Relaxed structures: BaAg2SiSe4

In BaAg2SiSe4, every Se atom was replaced by S or Te. Each began in the structure of BaAg2SiSe4, and the atoms and the lattice relaxed within its symmetry.

BaAg2SiSe4 (I222), relaxed in r2SCAN (our DFT code):
{"group": "I222", "cell": {"a": 6.996, "b": 7.308, "c": 8.285}, "sites": [["Ag", "4j", 0, 0.5, 0.1856], ["Ba", "2a", 0, 0, 0], ["Se", "8k", 0.1867, 0.1853, 0.6561], ["Si", "2c", 0, 0, 0.5]]}

BaAg2SiSe4 (I222), relaxed in LDA (GPAW):
{"group": "I222", "cell": {"a": 6.884, "b": 7.024, "c": 8.076}, "sites": [["Ag", "4j", 0, 0.5, 0.1826], ["Ba", "2a", 0, 0, 0], ["Se", "8k", 0.1889, 0.1925, 0.6594], ["Si", "2c", 0, 0, 0.5]]}

BaAg2SiSe4 (I222), relaxed in HSE06 (our DFT code):
{"group": "I222", "cell": {"a": 7.006, "b": 7.291, "c": 8.336}, "sites": [["Ag", "4j", 0, 0.5, 0.2048], ["Ba", "2a", 0, 0, 0], ["Se", "8k", 0.1863, 0.1844, 0.6553], ["Si", "2c", 0, 0, 0.5]]}

BaAg2SiS4 (I222), relaxed in PBEsol (our DFT code):
{"group": "I222", "cell": {"a": 6.611, "b": 6.79, "c": 7.908}, "sites": [["Ag", "4j", 0, 0.5, 0.2021], ["Ba", "2a", 0, 0, 0], ["S", "8k", 0.1851, 0.1859, 0.6535], ["Si", "2c", 0, 0, 0.5]]}

BaAg2SiTe4 (I222), relaxed in PBEsol (our DFT code):
{"group": "I222", "cell": {"a": 7.434, "b": 7.623, "c": 8.615}, "sites": [["Ag", "4j", 0, 0.5, 0.1729], ["Ba", "2a", 0, 0, 0], ["Si", "2c", 0, 0, 0.5], ["Te", "8k", 0.1951, 0.1957, 0.6654]]}

BaAg2SiTe4 (I222), relaxed in LDA (GPAW):
{"group": "I222", "cell": {"a": 7.364, "b": 7.462, "c": 8.525}, "sites": [["Ag", "4j", 0, 0.5, 0.1696], ["Ba", "2a", 0, 0, 0], ["Si", "2c", 0, 0, 0.5], ["Te", "8k", 0.1957, 0.1985, 0.6667]]}

BaAg2SiS4 (I222), held on the lattice of BaAg2SiSe4, relaxed in r2SCAN (our DFT code):
{"group": "I222", "cell": {"a": 6.996, "b": 7.31, "c": 8.284}, "sites": [["Ag", "4j", 0, 0.5, 0.1785], ["Ba", "2a", 0, 0, 0], ["S", "8k", 0.1833, 0.1662, 0.6514], ["Si", "2c", 0, 0, 0.5]]}

BaAg2SiS4 (I222), held on the lattice of BaAg2SiSe4, relaxed in PBEsol (our DFT code):
{"group": "I222", "cell": {"a": 6.929, "b": 7.153, "c": 8.154}, "sites": [["Ag", "4j", 0, 0.5, 0.1796], ["Ba", "2a", 0, 0, 0], ["S", "8k", 0.1861, 0.1693, 0.6543], ["Si", "2c", 0, 0, 0.5]]}

BaAg2SiS4 (I222), held on the lattice of BaAg2SiSe4, relaxed in HSE06 (our DFT code):
{"group": "I222", "cell": {"a": 7.01, "b": 7.279, "c": 8.34}, "sites": [["Ag", "4j", 0, 0.5, 0.1857], ["Ba", "2a", 0, 0, 0], ["S", "8k", 0.1824, 0.1656, 0.6508], ["Si", "2c", 0, 0, 0.5]]}
